Relaxed structures from a DFT study of the aqueous equilibrium [Sb(OH)3] + NH2OH ⇌ [Sb(NH2OH)(OH)3]; ligand, in any protonation state: hydroxylamine

They can include metastable forms and fragments. Learned potentials proposed many of the starting structures.

A dissolved species (6 H, 1 N, 4 O and 1 Sb atoms, singlet), relaxed in B3LYP-D4 in a continuum of water:
12
pbc="F F F"
Sb -0.439 -0.737 0.801
N 1.294 1.236 0.697
O 0.944 2.142 -0.336
H 2.233 0.886 0.485
H 1.358 1.774 1.568
O -1.25 0.695 -0.415
O 0.949 -1.383 -0.522
O -1.67 -2.172 -0.042
H 0.059 1.791 -0.621
H -1.666 0.292 -1.196
H 0.635 -2.202 -0.941
H -2.447 -2.32 0.522

A dissolved species (4 H, 1 N, 3 O and 1 Sb atoms, singlet), relaxed in B3LYP-D4 in a continuum of water:
9
pbc="F F F"
Sb 1.121 1.347 0.285
N -0.101 -1.319 0.211
O 1.153 -0.685 -0.059
H -0.442 -1.672 -0.689
H 0.125 -2.139 0.782
O 0.198 1.809 -1.449
O -0.564 1.121 1.339
H -0.653 1.347 -1.541
H -0.836 0.191 1.121

A dissolved species (6 H, 1 N, 4 O and 1 Sb atoms, singlet), relaxed in B3LYP-D4 in a continuum of water:
12
pbc="F F F"
Sb 0.612 -1.204 -0.535
N -1.731 0.52 0.86
O -1.629 -0.663 0.134
H -2.09 1.295 0.282
H -2.363 0.409 1.666
O 2.591 -0.85 -1.091
O 0.894 0.03 1.076
O 0.284 0.262 -1.898
H -0.777 0.772 1.209
H 3.162 -1.542 -0.722
H 1.718 0.535 0.974
H -0.67 0.436 -1.956

A dissolved species (4 H, 1 N, 3 O and 1 Sb atoms, singlet), relaxed in B3LYP-D4 in a continuum of water:
9
pbc="F F F"
Sb 0.812 -0.024 1.574
N -0.613 -0.834 -0.861
O 0.52 -1.223 -0.08
H -1.146 -1.694 -1.02
H -1.288 0.371 0.438
O -1.031 0.714 1.336
O 1.756 1.451 0.569
H -0.245 -0.542 -1.772
H 1.235 1.782 -0.184

A dissolved species (6 H, 1 N, 4 O and 1 Sb atoms, singlet), relaxed in B3LYP-D4 in a continuum of water:
12
pbc="F F F"
Sb -0.921 -0.771 0.559
N 0.24 0.188 -1.212
O 0.295 1.588 -1.183
H 1.198 -0.185 -1.189
H -0.185 -0.108 -2.099
O -0.043 -2.478 -0.291
O 0.707 -0.739 1.744
O -0.915 1.399 1.004
H 0.928 -2.486 -0.256
H 0.718 0.088 2.255
H -1.831 1.72 0.969
H -0.191 1.784 -0.301

A dissolved species (6 H, 1 N, 4 O and 1 Sb atoms, singlet), relaxed in B3LYP-D4 in a continuum of water:
12
pbc="F F F"
Sb -0.409 1.145 -0.161
N -0.064 -0.583 1.793
O 1.063 -1.401 1.524
H -0.872 -1.206 1.899
H 0.097 -0.136 2.702
O 1.258 0.062 -0.67
O -1.591 -0.422 -0.652
O -0.551 1.919 -2.071
H 1.387 -1.022 0.665
H 2.035 0.64 -0.755
H -2.005 -0.259 -1.516
H -0.349 1.262 -2.758

A dissolved species (6 H, 1 N, 4 O and 1 Sb atoms, singlet), relaxed in B3LYP-D4 in a continuum of water:
12
pbc="F F F"
Sb 1.175 -0.202 -0.88
N -0.844 -0.535 1.345
O -0.28 -1.196 0.215
H -1.851 -0.475 1.165
H -0.727 -1.175 2.137
O 0.643 1.635 1.019
O -0.164 0.966 -1.845
O 0.901 -1.652 -2.265
H 1.396 1.644 1.63
H 0.005 0.942 1.386
H -0.217 1.841 -1.427
H -0.037 -1.792 -2.481

A dissolved species with 12 outer waters (30 H, 1 N, 16 O and 1 Sb atoms, singlet), relaxed in B3LYP-D4 in a continuum of water:
48
pbc="F F F"
Sb 0.009 0.121 1.537
N 1.727 2.088 1.257
O 1.231 3.028 0.317
H 2.626 1.752 0.9
H 1.913 2.595 2.127
O -0.937 1.59 0.504
O 1.169 -0.517 -0.013
O -1.348 -1.329 0.896
H 0.3 2.696 0.181
H -1.413 1.339 -0.328
H 1.049 -1.482 -0.152
H -2.052 -1.524 1.56
O -0.602 -2.396 -2.901
H -0.205 -1.498 -2.905
H -0.248 -2.803 -2.081
O 0.41 0.274 -2.541
H 0.658 0.022 -1.618
H -0.48 0.675 -2.444
O 3.633 0.256 -0.933
H 3.334 1.036 -1.453
H 2.787 -0.087 -0.553
O -2.307 3.365 2.081
H -1.824 2.726 1.502
H -1.959 4.233 1.829
O -2.175 1.093 -1.887
H -2.571 0.188 -1.785
H -2.881 1.68 -2.198
O -4.801 -2.691 0.029
H -4.817 -3.647 -0.126
H -4.106 -2.342 -0.582
O 2.28 2.364 -2.244
H 1.6 1.697 -2.493
H 1.951 2.712 -1.388
O 0.193 -3.16 -0.329
H -0.478 -2.687 0.229
H 0.463 -3.946 0.168
O -2.773 -1.47 -1.363
H -2.222 -1.392 -0.533
H -2.159 -1.893 -2.005
O -3.586 -1.972 2.413
H -3.483 -2.749 2.983
H -4.073 -2.299 1.617
O 3.383 0.088 3.234
H 4.021 0.411 2.555
H 3.745 0.396 4.078
O 5.125 0.898 1.234
H 5.279 1.854 1.22
H 4.613 0.706 0.403

A dissolved species with 12 outer waters (30 H, 1 N, 16 O and 1 Sb atoms, singlet), relaxed in B3LYP-D4 in a continuum of water:
48
pbc="F F F"
Sb 1.041 0.068 -0.645
N -1.205 0.289 1.297
O -0.524 -0.676 0.488
H -2.104 0.45 0.829
H -1.415 -0.199 2.172
O 0.35 2.524 1.791
O -0.212 1.262 -1.701
O 0.824 -1.466 -1.889
H 1.242 2.117 1.943
H -0.262 1.743 1.649
H -0.109 2.207 -1.405
H -0.124 -1.619 -2.158
O 1.029 -3.988 -0.721
H 1.092 -3.102 -1.15
H 0.105 -4.259 -0.926
O -1.765 -1.95 -2.606
H -1.735 -1.752 -3.575
H -2.232 -1.178 -2.203
O 2.788 1.445 2.411
H 2.753 1.649 3.374
H 2.834 0.462 2.346
O -2.772 0.368 -1.501
H -1.879 0.788 -1.587
H -3.35 0.865 -2.099
O -1.447 -1.173 -5.21
H -0.958 -0.343 -4.977
H -2.261 -0.875 -5.644
O 0.1 3.501 4.333
H 0.09 3.161 3.401
H -0.692 3.127 4.748
O -1.643 -4.435 -1.443
H -1.773 -3.549 -1.861
H -2.243 -4.445 -0.683
O 2.462 2.277 5.063
H 1.585 2.706 4.901
H 2.278 1.557 5.684
O 3.032 -1.309 2.146
H 3.509 -1.708 2.889
H 2.219 -1.867 2.03
O 0.752 -2.765 1.754
H 0.197 -2.026 1.413
H 0.899 -3.312 0.944
O 0.198 3.738 -0.636
H -0.572 4.327 -0.623
H 0.263 3.372 0.286
O -0.005 1.008 -4.415
H -0.082 1.129 -3.434
H -0.279 1.855 -4.798

A dissolved species with 12 outer waters (32 H, 1 N, 17 O and 1 Sb atoms, singlet), relaxed in B3LYP-D4 in a continuum of water:
51
pbc="F F F"
Sb -2.087 0.201 -0.249
N -1.164 2.648 0.358
O -0.893 3.326 -0.862
H -0.287 2.61 0.885
H -1.81 3.24 0.888
O -1.755 1.132 -2.021
O -0.119 -0.085 0.172
O -2.176 -1.595 -1.262
H -1.161 2.642 -1.537
H -1.033 0.717 -2.57
H 0.17 -1.025 0.088
H -2.487 -2.303 -0.647
O -0.537 -3.408 1.929
H -0.576 -2.69 2.605
H 0.098 -3.093 1.247
O 0.331 0.125 -3.464
H 1.001 0.432 -2.81
H 0.248 -0.84 -3.283
O 3.417 -0.948 -0.044
H 3.008 -0.214 -0.575
H 4.25 -1.171 -0.486
O 1.914 0.893 -1.313
H 1.133 0.647 -0.752
H 1.999 1.872 -1.226
O 1.144 -2.566 -0.114
H 2.017 -2.112 -0.126
H 0.854 -2.652 -1.051
O -2.918 -3.489 0.631
H -3.046 -4.394 0.312
H -2.056 -3.507 1.128
O 0.702 0.617 2.631
H 0.408 0.406 1.705
H 1.68 0.476 2.629
O 1.85 3.645 -1.036
H 0.864 3.64 -1.029
H 2.093 4.134 -1.837
O -0.424 2.929 3.583
H 0.005 2.103 3.252
H -0.683 2.724 4.493
O -0.073 -2.467 -2.58
H -0.92 -2.185 -2.116
H -0.306 -3.223 -3.139
O -0.641 -1.413 3.85
H -1.544 -1.086 3.975
H -0.145 -0.65 3.453
O 3.405 0.081 2.511
H 3.961 0.875 2.519
H 3.495 -0.284 1.597
O -4.029 1.498 -3.496
H -3.98 2.402 -3.841
H -3.196 1.383 -2.976
